Relaxed structures: P63/mmc Co(10-10) on Im-3m Fe(110)

4 cells of Co(10-10) on 7 of Fe(110), with [1-21-3] along [1-13]; the film is strained by +3.4% and −1.2% in the plane and −1.2% along its normal. The learned potential PET-MAD placed the film on the substrate, for up to three pairs of terminations. DFT then relaxed up to 6 Å on each side of the interface, with the rest of the substrate held and the rest of the film rigid, and the same atoms of each slab alone.

The interface (Co48Fe42), relaxed in r2SCAN+rVV10:
90
Lattice="0.8242 4.6621 0 -8.2416 2.3311 0 0 0 38.4" pbc="T T F"
Fe -4.121 1.166 7.572
Fe -1.648 1.165 7.572
Fe -7.417 3.497 7.572
Fe -4.945 3.497 7.572
Fe -2.473 3.497 7.572
Fe 0 3.497 7.572
Fe -5.769 5.828 7.572
Fe 0 0 9.591
Fe -5.769 2.331 9.591
Fe -3.297 2.331 9.591
Fe -0.824 2.331 9.591
Fe -6.593 4.662 9.591
Fe -4.121 4.662 9.591
Fe -1.648 4.662 9.591
Fe -4.121 1.165 11.609
Fe -1.648 1.165 11.609
Fe -7.417 3.497 11.609
Fe -4.945 3.497 11.609
Fe -2.473 3.497 11.609
Fe 0 3.497 11.609
Fe -5.769 5.828 11.609
Fe -0.002 0.001 13.626
Fe -5.769 2.341 13.624
Fe -3.298 2.329 13.628
Fe -0.825 2.328 13.631
Fe -6.596 4.667 13.629
Fe -4.123 4.667 13.627
Fe -1.653 4.655 13.625
Fe -1.656 1.15 15.625
Fe -4.125 1.167 15.647
Fe -7.416 3.505 15.645
Fe -4.939 3.522 15.639
Fe -2.485 3.475 15.642
Fe -0.007 3.497 15.646
Fe -5.769 5.847 15.623
Fe -0.842 2.26 17.647
Fe -0.01 0.007 17.692
Fe -3.342 2.273 17.701
Fe -5.821 2.41 17.656
Fe -1.617 4.593 17.663
Fe -4.082 4.711 17.698
Fe -6.569 4.753 17.654
Co -0.491 3.39 19.638
Co -7.038 3.654 19.624
Co -5.025 1.98 19.761
Co -2.488 5.078 19.759
Co -1.054 1.024 19.852
Co -2.78 2.768 19.937
Co -4.76 4.304 19.922
Co -6.48 6.032 19.868
Co 0.357 2.358 21.604
Co -6.046 2.962 21.676
Co -1.476 4.104 21.68
Co -4.173 1.201 21.797
Co -0.052 0.028 22.03
Co -1.888 1.77 22.114
Co -3.764 3.534 22.111
Co -5.637 5.293 22.113
Co -5.118 2.097 23.716
Co -0.549 3.225 23.672
Co -6.975 3.837 23.672
Co -2.408 4.963 23.716
Co -0.974 0.898 24.254
Co -2.829 2.65 24.262
Co -4.696 4.411 24.263
Co -6.551 6.165 24.255
Co -4.175 1.2 25.734
Co 0.358 2.365 25.734
Co -6.029 2.948 25.734
Co -1.496 4.113 25.734
Co -0.054 0.034 26.438
Co -1.908 1.782 26.438
Co -3.762 3.531 26.438
Co -5.617 5.279 26.438
Co -5.102 2.074 27.844
Co -0.569 3.239 27.844
Co -6.956 3.822 27.844
Co -2.423 4.987 27.844
Co -0.981 0.908 28.547
Co -2.835 2.656 28.547
Co -4.69 4.405 28.547
Co -6.544 6.153 28.547
Co -4.175 1.2 29.954
Co 0.358 2.365 29.954
Co -6.029 2.948 29.954
Co -1.496 4.113 29.954
Co -0.054 0.034 30.657
Co -1.908 1.782 30.657
Co -3.762 3.531 30.657
Co -5.617 5.279 30.657

The strained slab of P63/mmc Co(10-10) alone (Co48), relaxed in r2SCAN+rVV10:
48
Lattice="0.8242 4.6621 0 -8.2416 2.3311 0 0 0 25.6" pbc="T T F"
Co -5.114 2.089 7.29
Co -0.581 3.255 7.29
Co -6.968 3.837 7.29
Co -2.435 5.003 7.29
Co -0.993 0.923 7.84
Co -2.847 2.672 7.84
Co -4.702 4.42 7.84
Co -6.556 6.168 7.84
Co -4.187 1.215 9.304
Co 0.346 2.381 9.304
Co -6.041 2.963 9.304
Co -1.508 4.129 9.304
Co -0.066 0.049 9.946
Co -1.92 1.798 9.946
Co -3.775 3.546 9.946
Co -5.629 5.294 9.946
Co -5.114 2.089 11.419
Co -0.581 3.255 11.419
Co -6.968 3.837 11.419
Co -2.435 5.003 11.419
Co -0.993 0.923 12.068
Co -2.847 2.672 12.068
Co -4.702 4.42 12.068
Co -6.556 6.168 12.068
Co -4.187 1.215 13.503
Co 0.346 2.381 13.503
Co -6.041 2.963 13.503
Co -1.508 4.129 13.503
Co -0.066 0.049 14.207
Co -1.92 1.798 14.207
Co -3.775 3.546 14.207
Co -5.629 5.294 14.207
Co -5.114 2.089 15.613
Co -0.581 3.255 15.613
Co -6.968 3.837 15.613
Co -2.435 5.003 15.613
Co -0.993 0.924 16.316
Co -2.848 2.672 16.316
Co -4.702 4.42 16.316
Co -6.556 6.168 16.316
Co -4.187 1.215 17.723
Co 0.346 2.381 17.723
Co -6.041 2.963 17.723
Co -1.508 4.129 17.723
Co -0.066 0.049 18.426
Co -1.92 1.798 18.426
Co -3.775 3.546 18.426
Co -5.629 5.294 18.426
